Relaxed structures: Fddd TiSi2(001) on Pm-3m BaSnO3(100)

5 cells of TiSi2(001) on 6 of BaSnO3(100), with [010] along [010]; the film is strained by +3.6% and +0.2% in the plane and −0.5% along its normal. The learned potential PET-MAD placed the film on the substrate, for up to three pairs of terminations. DFT then relaxed up to 6 Å on each side of the interface, with the rest of the substrate held and the rest of the film rigid, and the same atoms of each slab alone.

The interface (30 Ba, 90 O, 60 Si, 30 Sn and 30 Ti atoms), relaxed in r2SCAN+rVV10:
240
Lattice="-8.2465 0 0 -4.1233 -12.3698 0 0 0 44.8" pbc="T T F"
O -10.311 -10.31 6.728
O -6.188 -10.31 6.728
O -6.188 -6.186 6.728
O -2.065 -6.186 6.728
O -6.188 -2.063 6.728
O -2.065 -2.063 6.728
Ba -8.245 -8.248 6.852
Ba -4.122 -8.248 6.852
Ba -8.245 -4.125 6.852
Ba -4.122 -4.125 6.852
Ba -8.245 -0.001 6.852
Ba -4.122 -0.001 6.852
Sn -10.309 -10.31 8.767
O -8.246 -10.31 8.788
Sn -6.186 -10.31 8.767
O -4.123 -10.31 8.788
O -10.308 -8.248 8.788
O -6.184 -8.248 8.788
O -8.246 -6.187 8.788
Sn -6.186 -6.187 8.767
O -4.123 -6.187 8.788
Sn -2.063 -6.187 8.767
O -6.184 -4.125 8.788
O -2.061 -4.125 8.788
O -8.246 -2.063 8.788
Sn -6.186 -2.064 8.767
O -4.123 -2.063 8.788
Sn -2.063 -2.064 8.767
O -6.184 -0.002 8.788
O -2.061 -0.002 8.788
O -10.309 -10.308 10.838
O -6.186 -10.308 10.838
O -6.186 -6.185 10.838
O -2.063 -6.185 10.838
O -6.186 -2.061 10.838
O -2.063 -2.061 10.838
Ba -8.249 -8.249 10.867
Ba -4.126 -8.249 10.867
Ba -8.249 -4.126 10.867
Ba -4.126 -4.126 10.867
Ba -4.126 -0.003 10.867
Ba -0.003 -0.003 10.867
Sn -10.308 -10.308 12.901
O -8.246 -10.308 12.901
Sn -6.185 -10.308 12.901
O -4.123 -10.308 12.901
O -10.308 -8.246 12.901
O -6.185 -8.246 12.901
O -8.246 -6.185 12.901
Sn -6.185 -6.185 12.901
O -4.123 -6.185 12.901
Sn -2.062 -6.185 12.901
O -6.185 -4.123 12.901
O -2.062 -4.123 12.901
O -8.246 -2.062 12.901
Sn -6.185 -2.062 12.901
O -4.123 -2.062 12.901
Sn -2.062 -2.062 12.901
O -6.185 0 12.901
O -2.062 0 12.901
O -10.308 -10.308 14.962
O -6.185 -10.308 14.962
Ba -8.246 -8.246 14.962
Ba -4.123 -8.246 14.962
O -6.185 -6.185 14.962
O -2.062 -6.185 14.962
Ba -8.246 -4.123 14.962
Ba -4.123 -4.123 14.962
O -6.185 -2.062 14.962
O -2.062 -2.062 14.962
Ba -4.123 0 14.962
Ba 0 0 14.962
Sn -10.308 -10.308 17.024
O -8.246 -10.308 17.024
Sn -6.185 -10.308 17.024
O -4.123 -10.308 17.024
O -10.308 -8.246 17.024
O -6.185 -8.246 17.024
O -8.246 -6.185 17.024
Sn -6.185 -6.185 17.024
O -4.123 -6.185 17.024
Sn -2.062 -6.185 17.024
O -6.185 -4.123 17.024
O -2.062 -4.123 17.024
O -8.246 -2.062 17.024
Sn -6.185 -2.062 17.024
O -4.123 -2.062 17.024
Sn -2.062 -2.062 17.024
O -6.185 0 17.024
O -2.062 0 17.024
O -10.308 -10.308 19.086
O -6.185 -10.308 19.086
Ba -8.246 -8.246 19.086
Ba -4.123 -8.246 19.086
O -6.185 -6.185 19.086
O -2.062 -6.185 19.086
Ba -8.246 -4.123 19.086
Ba -4.123 -4.123 19.086
O -6.185 -2.062 19.086
O -2.062 -2.062 19.086
Ba -4.123 0 19.086
Ba 0 0 19.086
O -6.185 -8.232 21.149
Sn -10.292 -6.185 21.145
O -8.25 -6.183 21.124
Sn -6.209 -6.184 21.143
O -6.183 -4.134 21.125
O -2.07 -4.135 21.125
Sn -6.19 -2.083 21.15
Sn -2.066 -2.082 21.149
O -10.315 -12.364 21.18
Sn -10.307 -10.277 21.165
O -8.247 -10.297 21.183
Sn -6.182 -10.286 21.156
O -4.118 -10.323 21.172
O -10.319 -8.233 21.151
O -4.128 -6.189 21.204
O -8.251 -2.071 21.18
O -4.128 -2.029 21.151
O -2.059 0 21.17
Ba -8.26 -12.294 23.052
Ba -4.13 -8.239 23.122
Ba -4.135 -4.113 23.064
Ba -8.242 -0.075 23.06
O -6.186 -10.078 23.252
O -10.272 -10.047 23.318
Ba -8.225 -8.229 23.308
O -10.115 -6.179 23.271
O -6.405 -6.164 23.27
Ba -8.258 -4.129 23.272
O -6.212 -2.314 23.259
O -2.059 -2.325 23.253
O -2.081 -0.017 24.52
O -6.182 -0.031 24.585
O -4.149 -6.12 24.672
Sn -6.068 -10.512 25.286
Sn -6.109 -6.129 25.31
Sn -2.175 -6.109 25.318
Sn -6.116 -1.922 25.303
Sn -2.167 -1.891 25.281
Sn -10.386 -10.538 25.352
O -4.079 -9.672 25.425
O -4.172 -2.776 25.406
O -8.265 -6.257 25.542
O -8.27 -10.72 25.601
O -8.244 -1.676 25.561
O -6.535 -8.501 25.687
O -6.544 -3.965 25.805
O -1.744 -3.93 25.777
O -10.175 -8.618 26.249
Ti -3.901 -8.676 27.435
Si -6.768 -8.46 27.426
Ti -4.06 -3.674 27.446
Ti -8.184 -11.165 27.519
Si -9.514 -3.947 27.501
Si -7.03 -3.827 27.509
Ti -8.219 -1.355 27.525
Ti -8.162 -6.215 27.619
Si -11.082 -11.387 27.74
Si -5.462 -11.375 27.69
Si -9.219 -8.573 27.669
Si -5.359 -1.173 27.737
Si -2.715 -1.126 27.706
Si -5.34 -6.384 27.755
Si -2.755 -6.074 27.812
Si -8.938 -9.959 29.73
Ti -6.149 -9.909 29.667
Si -3.322 -9.936 29.683
Ti -10.24 -7.476 29.743
Ti -6.144 -4.968 29.691
Ti -1.998 -2.563 29.682
Si -4.825 -2.547 29.705
Si -4.749 -7.558 29.79
Si -7.421 -7.476 29.786
Si -8.928 -4.983 29.789
Si -3.384 -4.902 29.805
Si -7.449 -2.551 29.753
Ti -6.138 -0.06 29.835
Si -0.643 -0.118 29.811
Si -3.38 -0.001 29.81
Si -9.528 -11.185 31.899
Ti -4.051 -11.176 31.875
Si -6.821 -11.147 31.859
Si -10.974 -8.692 31.873
Ti -8.201 -8.717 31.891
Si -5.432 -8.749 31.869
Si -9.536 -6.24 31.863
Si -6.843 -6.221 31.856
Ti -4.066 -6.239 31.894
Ti -8.188 -3.764 31.908
Si -5.421 -3.794 31.866
Si -2.712 -3.724 31.877
Si -6.873 -1.313 31.889
Ti -4.098 -1.303 31.883
Si -1.33 -1.325 31.865
Si -7.487 -9.964 33.988
Ti -10.255 -9.95 33.973
Si -4.777 -9.933 33.988
Si -8.9 -7.459 33.988
Ti -6.131 -7.476 33.973
Si -3.364 -7.49 33.988
Si -7.487 -5.016 33.988
Si -4.777 -4.985 33.988
Ti -2.008 -5.002 33.973
Si -8.9 -2.511 33.988
Ti -6.131 -2.528 33.973
Si -3.364 -2.542 33.988
Si -7.487 -0.068 33.988
Ti -2.008 -0.054 33.973
Si -4.777 -0.037 33.988
Si -10.943 -11.199 36.058
Ti -8.196 -11.183 36.124
Si -5.448 -11.166 36.055
Si -9.572 -8.692 36.055
Si -6.82 -8.725 36.058
Ti -4.073 -8.709 36.124
Si -2.696 -6.251 36.058
Ti -8.196 -6.235 36.124
Si -5.448 -6.218 36.055
Si -6.82 -3.777 36.058
Ti -4.073 -3.761 36.124
Si -1.325 -3.744 36.055
Ti -8.196 -1.287 36.124
Si -5.448 -1.27 36.055
Si -2.696 -1.303 36.058
Ti -6.133 -9.948 38.148
Ti -10.256 -7.474 38.148
Ti -6.133 -5 38.148
Ti -2.009 -2.526 38.148
Ti -6.133 -0.052 38.148
Si -4.839 -12.268 38.16
Si -11.559 -10.102 38.159
Si -8.962 -9.794 38.16
Si -7.436 -7.628 38.159
Si -4.839 -7.32 38.16
Si -3.313 -5.154 38.159
Si -8.962 -4.846 38.16
Si -7.436 -2.68 38.159
Si -4.839 -2.372 38.16
Si -3.313 -0.206 38.159

The strained slab of Fddd TiSi2(001) alone (60 Si and 30 Ti atoms), relaxed in r2SCAN+rVV10:
90
Lattice="-8.2465 0 0 -4.1233 -12.3698 0 0 0 24" pbc="T T F"
Si -5.322 -11.368 6.699
Si -11.076 -10.994 6.699
Si -9.445 -8.894 6.699
Si -6.953 -8.52 6.699
Si -5.322 -6.42 6.699
Si -2.83 -6.046 6.699
Si -9.445 -3.946 6.699
Si -6.953 -3.572 6.699
Si -5.322 -1.472 6.699
Si -2.83 -1.099 6.699
Ti -8.197 -11.18 6.783
Ti -4.074 -8.706 6.783
Ti -8.197 -6.232 6.783
Ti -4.074 -3.758 6.783
Ti -8.197 -1.284 6.783
Ti -6.136 -9.943 8.737
Ti -10.259 -7.469 8.737
Ti -6.136 -4.995 8.737
Ti -2.012 -2.521 8.737
Ti -6.136 -0.047 8.737
Si -8.892 -9.943 8.852
Si -3.379 -9.944 8.851
Si -7.502 -7.47 8.851
Si -4.769 -7.469 8.852
Si -8.892 -4.995 8.852
Si -3.379 -4.996 8.851
Si -7.502 -2.522 8.851
Si -4.769 -2.521 8.852
Si -3.379 -0.048 8.851
Si -0.645 -0.047 8.852
Si -9.548 -11.208 10.931
Si -6.845 -11.153 10.932
Si -10.968 -8.679 10.932
Si -5.425 -8.735 10.931
Si -9.548 -6.261 10.931
Si -6.845 -6.205 10.932
Si -5.425 -3.787 10.931
Si -2.722 -3.731 10.932
Si -6.845 -1.257 10.932
Si -1.302 -1.313 10.931
Ti -4.073 -11.18 10.955
Ti -8.197 -8.706 10.955
Ti -4.073 -6.232 10.955
Ti -8.197 -3.758 10.955
Ti -4.073 -1.284 10.955
Si -7.49 -9.959 13.045
Ti -10.257 -9.944 13.031
Si -4.78 -9.927 13.046
Si -8.903 -7.453 13.046
Ti -6.134 -7.47 13.031
Si -3.367 -7.485 13.045
Si -7.49 -5.011 13.045
Si -4.78 -4.979 13.046
Ti -2.011 -4.996 13.031
Si -8.903 -2.505 13.046
Ti -6.134 -2.522 13.031
Si -3.367 -2.537 13.045
Si -7.49 -0.063 13.045
Si -4.78 -0.031 13.046
Ti -2.011 -0.049 13.031
Si -10.946 -11.194 15.115
Si -5.451 -11.16 15.112
Si -9.575 -8.686 15.112
Si -6.822 -8.72 15.115
Si -5.451 -6.212 15.112
Si -2.699 -6.246 15.115
Si -6.822 -3.772 15.115
Si -1.328 -3.738 15.112
Si -5.451 -1.264 15.112
Si -2.699 -1.298 15.115
Ti -8.199 -11.178 15.182
Ti -4.076 -8.704 15.182
Ti -8.199 -6.23 15.182
Ti -4.076 -3.756 15.182
Ti -8.199 -1.282 15.182
Si -4.842 -12.263 17.217
Si -11.562 -10.097 17.217
Ti -6.136 -9.942 17.206
Si -8.965 -9.789 17.217
Si -7.439 -7.622 17.217
Ti -10.259 -7.468 17.206
Si -4.842 -7.315 17.217
Si -3.316 -5.149 17.217
Ti -6.136 -4.994 17.206
Si -8.965 -4.841 17.217
Si -7.439 -2.675 17.217
Ti -2.012 -2.52 17.206
Si -4.842 -2.367 17.217
Si -3.316 -0.201 17.217
Ti -6.136 -0.046 17.206

The interface (30 Ba, 90 O, 60 Si, 30 Sn and 30 Ti atoms), relaxed in r2SCAN+rVV10:
240
Lattice="-8.2465 0 0 -4.1233 -12.3698 0 0 0 46.08" pbc="T T F"
Sn -10.31 -10.309 7.013
O -8.248 -10.311 6.995
Sn -6.187 -10.309 7.013
O -4.124 -10.311 6.995
O -10.306 -8.248 6.995
O -6.182 -8.248 6.995
O -8.248 -6.188 6.995
Sn -6.187 -6.186 7.013
O -4.124 -6.188 6.995
Sn -2.063 -6.186 7.013
O -6.182 -4.125 6.995
O -2.059 -4.125 6.995
O -8.248 -2.064 6.995
Sn -6.187 -2.063 7.013
O -4.124 -2.064 6.995
Sn -2.063 -2.063 7.013
O -6.182 -0.002 6.995
O -2.059 -0.002 6.995
O -10.308 -10.309 9.039
O -6.185 -10.309 9.039
Ba -8.248 -8.25 8.986
Ba -4.125 -8.25 8.986
O -6.185 -6.186 9.039
O -2.062 -6.186 9.039
Ba -8.248 -4.127 8.986
Ba -4.125 -4.127 8.986
O -6.185 -2.063 9.039
O -2.062 -2.063 9.039
Ba -4.125 -0.003 8.986
Ba -0.002 -0.003 8.986
Sn -10.307 -10.31 11.101
O -8.246 -10.309 11.095
Sn -6.184 -10.31 11.101
O -4.122 -10.309 11.095
O -10.306 -8.248 11.096
O -6.183 -8.248 11.096
Sn -10.307 -6.187 11.101
O -8.246 -6.185 11.095
Sn -6.184 -6.187 11.101
O -4.122 -6.185 11.095
O -6.183 -4.125 11.096
O -2.059 -4.125 11.096
O -8.246 -2.062 11.095
Sn -6.184 -2.063 11.101
O -4.122 -2.062 11.095
Sn -2.061 -2.063 11.101
O -6.183 -0.002 11.096
O -2.059 -0.002 11.096
O -10.308 -10.308 13.156
O -6.185 -10.308 13.156
Ba -8.246 -8.246 13.156
Ba -4.123 -8.246 13.156
O -6.185 -6.185 13.156
O -2.062 -6.185 13.156
Ba -8.246 -4.123 13.156
Ba -4.123 -4.123 13.156
O -6.185 -2.062 13.156
O -2.062 -2.062 13.156
Ba -4.123 0 13.156
Ba 0 0 13.156
Sn -10.308 -10.308 15.218
O -8.246 -10.308 15.218
Sn -6.185 -10.308 15.218
O -4.123 -10.308 15.218
O -10.308 -8.246 15.218
O -6.185 -8.246 15.218
O -8.246 -6.185 15.218
Sn -6.185 -6.185 15.218
O -4.123 -6.185 15.218
Sn -2.062 -6.185 15.218
O -6.185 -4.123 15.218
O -2.062 -4.123 15.218
O -8.246 -2.062 15.218
Sn -6.185 -2.062 15.218
O -4.123 -2.062 15.218
Sn -2.062 -2.062 15.218
O -6.185 0 15.218
O -2.062 0 15.218
O -10.308 -10.308 17.279
O -6.185 -10.308 17.279
Ba -8.246 -8.246 17.279
Ba -4.123 -8.246 17.279
O -6.185 -6.185 17.279
O -2.062 -6.185 17.279
Ba -8.246 -4.123 17.279
Ba -4.123 -4.123 17.279
O -6.185 -2.062 17.279
O -2.062 -2.062 17.279
Ba -4.123 0 17.279
Ba 0 0 17.279
Sn -10.308 -10.308 19.341
O -8.246 -10.308 19.341
Sn -6.185 -10.308 19.341
O -4.123 -10.308 19.341
O -10.308 -8.246 19.341
O -6.185 -8.246 19.341
O -8.246 -6.185 19.341
Sn -6.185 -6.185 19.341
O -4.123 -6.185 19.341
Sn -2.062 -6.185 19.341
O -6.185 -4.123 19.341
O -2.062 -4.123 19.341
O -8.246 -2.062 19.341
Sn -6.185 -2.062 19.341
O -4.123 -2.062 19.341
Sn -2.062 -2.062 19.341
O -6.185 0 19.341
O -2.062 0 19.341
O -10.308 -10.309 21.397
O -6.184 -10.307 21.417
Ba -8.287 -8.242 21.362
Ba -4.082 -8.243 21.36
O -6.179 -6.227 21.405
O -2.066 -6.134 21.439
Ba -8.246 -4.123 21.383
Ba -4.124 -4.123 21.388
O -6.18 -2.111 21.442
O -2.067 -2.019 21.405
Ba -8.205 -0.005 21.364
Ba -4.165 -0.004 21.361
O -10.307 -12.358 23.35
O -10.308 -8.256 23.343
Sn -6.184 -10.309 23.439
Sn -6.183 -6.186 23.416
Sn -2.062 -2.062 23.415
Sn -10.307 -10.306 23.458
O -8.208 -10.305 23.522
O -4.16 -10.307 23.525
Sn -10.308 -6.201 23.536
Sn -6.184 -2.046 23.543
O -8.208 -6.198 23.551
O -4.162 -6.191 23.58
O -6.173 -4.144 23.576
O -2.072 -4.104 23.57
O -8.283 -2.051 23.555
O -4.085 -2.057 23.585
O -6.187 -8.245 23.776
O -2.058 -0.001 23.773
Ba -12.271 -12.313 25.527
Ba -8.348 -12.317 25.518
O -10.306 -10.301 25.458
Ba -8.339 -8.295 25.526
Ba -4.022 -8.292 25.518
O -10.299 -6.373 25.541
Ba -8.245 -4.131 25.541
Ba -4.123 -4.13 25.598
O -6.194 -1.87 25.551
O -6.192 -10.331 26.338
O -6.232 -5.718 26.48
O -2.014 -2.6 26.501
Ti -6.181 -10.336 28.16
Ti -6.279 -5.636 28.28
Ti -1.968 -2.691 28.297
Si -9.051 -10.433 28.615
Si -11.592 -10.243 28.613
Si -7.54 -8.083 28.735
Si -4.791 -8.002 28.727
Ti -10.3 -7.846 28.746
Si -3.5 -5.686 28.721
Si -9.178 -5.243 28.66
Si -7.307 -3.084 28.663
Si -4.74 -2.632 28.727
Ti -6.192 -0.479 28.738
Si -3.446 -0.32 28.725
Si -0.704 -0.229 28.733
Si -5.529 -11.487 30.749
Si -6.842 -9.201 30.749
Si -5.54 -6.654 30.697
Ti -8.296 -6.63 30.72
Si -6.857 -4.239 30.708
Ti -4.122 -4.16 30.722
Si -1.383 -4.087 30.708
Ti -8.195 -1.691 30.717
Si -2.707 -1.663 30.7
Si -11.06 -11.527 30.756
Si -9.555 -9.16 30.763
Si -2.764 -6.633 30.822
Si -5.483 -1.685 30.822
Ti -8.285 -11.554 30.855
Ti -4.086 -9.134 30.86
Si -7.537 -10.353 32.922
Ti -10.309 -10.345 32.906
Si -4.833 -10.339 32.924
Si -8.954 -7.861 32.873
Ti -6.177 -7.874 32.881
Si -3.407 -7.863 32.917
Si -7.542 -5.423 32.868
Si -4.853 -5.395 32.87
Ti -2.06 -5.367 32.887
Ti -6.184 -2.953 32.886
Si -8.948 -2.897 32.868
Si -3.391 -2.925 32.869
Si -7.537 -0.458 32.869
Si -4.839 -0.457 32.916
Ti -2.068 -0.445 32.881
Si -9.601 -11.597 35.002
Si -6.891 -11.566 35.002
Ti -4.122 -11.583 34.987
Si -11.014 -9.092 35.002
Ti -8.245 -9.109 34.987
Si -5.478 -9.123 35.002
Si -9.601 -6.649 35.002
Si -6.891 -6.618 35.002
Ti -4.122 -6.635 34.987
Ti -8.245 -4.161 34.987
Si -5.478 -4.175 35.002
Si -2.767 -4.144 35.002
Si -6.891 -1.67 35.002
Ti -4.122 -1.687 34.987
Si -1.354 -1.701 35.002
Si -8.933 -10.358 37.071
Si -11.685 -10.325 37.068
Ti -6.186 -10.342 37.138
Ti -10.31 -7.868 37.138
Si -7.562 -7.851 37.068
Si -4.81 -7.884 37.071
Si -8.933 -5.41 37.071
Ti -6.186 -5.394 37.138
Si -3.439 -5.377 37.068
Si -7.562 -2.903 37.068
Si -4.81 -2.936 37.071
Ti -2.063 -2.92 37.138
Si -0.687 -0.462 37.071
Ti -6.186 -0.446 37.138
Si -3.439 -0.429 37.068
Si -5.426 -11.735 39.173
Ti -8.246 -11.581 39.162
Si -11.076 -11.427 39.174
Si -9.55 -9.261 39.173
Ti -4.123 -9.107 39.162
Si -6.953 -8.953 39.174
Si -5.426 -6.787 39.173
Ti -8.246 -6.633 39.162
Si -2.829 -6.479 39.174
Si -9.55 -4.313 39.173
Ti -4.123 -4.159 39.162
Si -6.953 -4.005 39.174
Si -5.426 -1.839 39.173
Ti -8.246 -1.685 39.162
Si -2.829 -1.531 39.174
